Relaxed crystal structures

TiRuS3 (P6322), relaxed in r2SCAN+rVV10:
{"group": "P6_322", "cell": {"a": 5.872, "c": 5.607}, "sites": [["Ti", "2c", "1/3", "2/3", 0.25], ["Ru", "2b", 0, 0, 0.25], ["S", "6g", 0.6669, 0, 0]]}

TiRuS3 (R3c), relaxed in r2SCAN+rVV10:
{"group": "R3c", "cell": {"a": 5.872, "c": 16.692}, "sites": [["Ti", "6a", 0, 0, 0.343], ["Ru", "6a", 0, 0, 0.1767], ["S", "18b", 0.3361, 0.0035, 0.2644]]}

TiRuS3 (Pna21), relaxed in r2SCAN+rVV10:
{"group": "Pna2_1", "cell": {"a": 6.171, "b": 5.969, "c": 8.851}, "sites": [["Ru", "4a", 0.0559, 0.0168, 0.1], ["Ti", "4a", 0.4352, 0.0306, 0.9337], ["S", "4a", 0.4104, 0.1374, 0.1823], ["S", "4a", 0.082, 0.1296, 0.8375], ["S", "4a", 0.2508, 0.6858, 0.008]]}

TiRuS3 (R-3), relaxed in r2SCAN+rVV10:
{"group": "R-3", "cell": {"a": 6.17, "c": 15.322}, "sites": [["Ti", "6c", 0, 0, 0.3343], ["Ru", "6c", 0, 0, 0.1641], ["S", "18f", 0.3316, 0.0064, 0.2479]]}

TiRuS3 (R-3), relaxed in r2SCAN+rVV10:
{"group": "R-3", "cell": {"a": 5.792, "c": 16.994}, "sites": [["Ti", "6c", 0, 0, 0.3321], ["Ru", "3a", 0, 0, 0], ["Ru", "3b", 0, 0, 0.5], ["S", "18f", 0.3329, 0.0009, 0.248]]}

AlRhS3 (R-3), relaxed in r2SCAN+rVV10:
{"group": "R-3", "cell": {"a": 5.958, "c": 16.743}, "sites": [["Al", "6c", 0, 0, 0.3212], ["Rh", "3a", 0, 0, 0], ["Rh", "3b", 0, 0, 0.5], ["S", "18f", 0.3462, -0.0102, 0.2551]]}

AlRhS3 (R3c), relaxed in r2SCAN+rVV10:
{"group": "R3c", "cell": {"a": 5.989, "c": 16.077}, "sites": [["Al", "6a", 0, 0, 0.343], ["Rh", "6a", 0, 0, 0.145], ["S", "18b", 0.3017, -0.0003, 0.2439]]}

TiRuS3 (P21/c), relaxed in r2SCAN+rVV10:
{"group": "P2_1/c", "cell": {"a": 6.522, "b": 5.742, "c": 8.908, "beta": 97.04}, "sites": [["Ru", "4e", 0.2562, 0.7411, 0.7468], ["Ti", "4e", 0.8795, 0.7737, 0.9003], ["S", "4e", 0.2564, 0.908, -0.0063], ["S", "4e", 0.9213, 0.9124, 0.6539], ["S", "4e", 0.5788, 0.5794, 0.8287]]}

TiRuS3 (P-31c), relaxed in r2SCAN+rVV10:
{"group": "P-31c", "cell": {"a": 5.794, "c": 11.306}, "sites": [["Ti", "4f", "1/3", "2/3", 0.9986], ["Ru", "2b", 0, 0, 0], ["Ru", "2c", "1/3", "2/3", 0.25], ["S", "12i", 0.3357, 0.0033, 0.1283]]}

TiRuS3 (C2/m), relaxed in r2SCAN+rVV10:
{"group": "C2/m", "cell": {"a": 6.098, "b": 9.757, "c": 5.945, "beta": 104.53}, "sites": [["Ti", "4g", 0, 0.1867, 0], ["Ru", "2b", 0, 0.5, 0], ["Ru", "2c", 0, 0, 0.5], ["S", "4i", 0.2137, 0, 0.2126], ["S", "8j", 0.2402, 0.3411, 0.2597]]}

TiRuS3 (P6322), relaxed in r2SCAN+rVV10:
{"group": "P6_322", "cell": {"a": 5.674, "c": 5.764}, "sites": [["Ti", "2c", "1/3", "2/3", 0.25], ["Ru", "2d", "1/3", "2/3", 0.75], ["S", "6g", 0.6892, 0, 0]]}

TiRuS3 (Pm), relaxed in r2SCAN+rVV10:
{"group": "Pm", "cell": {"a": 5.916, "b": 3.451, "c": 8.32, "beta": 102.96}, "sites": [["Ru", "1a", 0.3, 0, 0.009], ["Ti", "1b", 0.6891, 0.5, 0.9914], ["Ti", "1a", 0.1063, 0, 0.6223], ["Ru", "1b", 0.8766, 0.5, 0.3365], ["S", "1a", 0.5266, 0, 0.8096], ["S", "1b", 0.466, 0.5, 0.1856], ["S", "1a", 0.9718, 0, 0.1541], ["S", "1b", 0.0403, 0.5, 0.8428], ["S", "1a", 0.7332, 0, 0.482], ["S", "1b", 0.2584, 0.5, 0.4912]]}

TiRuS3 (P-1), relaxed in r2SCAN+rVV10:
{"group": "P-1", "cell": {"a": 6.104, "b": 6.611, "c": 8.515, "alpha": 87.64, "beta": 103.26, "gamma": 92.13}, "sites": [["Ti", "2i", 0.2913, 0.116, 0.0065], ["Ru", "2i", 0.2782, 0.6586, 0.0082], ["Ru", "2i", 0.1377, 0.1581, 0.662], ["Ti", "2i", 0.1246, 0.6271, 0.6471], ["S", "2i", 0.5118, 0.1189, 0.8085], ["S", "2i", 0.5228, 0.613, 0.8354], ["S", "2i", 0.9786, 0.1145, 0.1678], ["S", "2i", 0.964, 0.6207, 0.1445], ["S", "2i", 0.7667, 0.0988, 0.5016], ["S", "2i", 0.749, 0.597, 0.5163]]}

TiRuS3 (P-1), relaxed in r2SCAN+rVV10:
{"group": "P-1", "cell": {"a": 6.075, "b": 6.591, "c": 9.173, "alpha": 69.74, "beta": 102.78, "gamma": 91.81}, "sites": [["Ti", "2i", 0.2888, 0.1107, 0.0109], ["Ru", "2i", 0.278, 0.6509, 0.009], ["Ru", "2i", 0.1365, 0.3009, 0.6717], ["Ti", "2i", 0.1113, 0.7614, 0.6377], ["S", "2i", 0.5132, 0.2019, 0.814], ["S", "2i", 0.5191, 0.6881, 0.8332], ["S", "2i", 0.9778, 0.0444, 0.1661], ["S", "2i", 0.9703, 0.5496, 0.1486], ["S", "2i", 0.7582, 0.3861, 0.5185], ["S", "2i", 0.7513, 0.8835, 0.4898]]}

TiRuS3 (P21/m), relaxed in r2SCAN+rVV10:
{"group": "P2_1/m", "cell": {"a": 11.856, "b": 3.441, "c": 9.053, "beta": 116.54}, "sites": [["Ru", "2e", 0.8581, 0.25, 0.0092], ["Ti", "2e", 0.6548, 0.75, 0.9916], ["Ru", "2e", 0.7391, 0.75, 0.3418], ["Ti", "2e", 0.7606, 0.25, 0.6179], ["S", "2e", 0.8642, 0.75, 0.1856], ["S", "2e", 0.647, 0.25, 0.8085], ["S", "2e", 0.5967, 0.25, 0.1525], ["S", "2e", 0.9056, 0.75, 0.8419], ["S", "2e", 0.8807, 0.25, 0.4826], ["S", "2e", 0.6181, 0.75, 0.4853]]}

AlRhS3 (P21/m), relaxed in r2SCAN+rVV10:
{"group": "P2_1/m", "cell": {"a": 12.018, "b": 3.511, "c": 9.22, "beta": 116.56}, "sites": [["Rh", "2e", 0.8688, 0.25, -0.0005], ["Al", "2e", 0.6223, 0.75, 0.9641], ["Rh", "2e", 0.7391, 0.75, 0.3292], ["Al", "2e", 0.7533, 0.25, 0.64], ["S", "2e", 0.835, 0.75, 0.1431], ["S", "2e", 0.6524, 0.25, 0.8177], ["S", "2e", 0.5976, 0.25, 0.1466], ["S", "2e", 0.9098, 0.75, 0.8451], ["S", "2e", 0.8634, 0.25, 0.4865], ["S", "2e", 0.6349, 0.75, 0.4894]]}

TiRuS3 (Pc), relaxed in r2SCAN+rVV10:
{"group": "Pc", "cell": {"a": 5.751, "b": 5.652, "c": 11.677, "beta": 118.33}, "sites": [["Ti", "2a", 0, 0.2338, 0], ["Ti", "2a", 0.3085, 0.2401, 0.3213], ["Ru", "2a", 0.0663, 0.2681, 0.4986], ["Ru", "2a", 0.7326, 0.2466, 0.1511], ["S", "2a", 0.0169, 0.4864, 0.8204], ["S", "2a", 0.0487, 0.0388, 0.6662], ["S", "2a", 0.3739, 0.4658, 0.1555], ["S", "2a", 0.3722, 0.0142, 0.9918], ["S", "2a", 0.6917, 0.493, 0.4825], ["S", "2a", 0.7156, 0.0457, 0.329]]}

Ti3RuS6 (R-3), relaxed in r2SCAN+rVV10:
{"group": "R-3", "cell": {"a": 5.862, "c": 16.98}, "sites": [["Ti", "6c", 0, 0, 0.3297], ["Ti", "3a", 0, 0, 0], ["Ru", "3b", 0, 0, 0.5], ["S", "18f", 0.336, -0.0009, 0.2479]]}
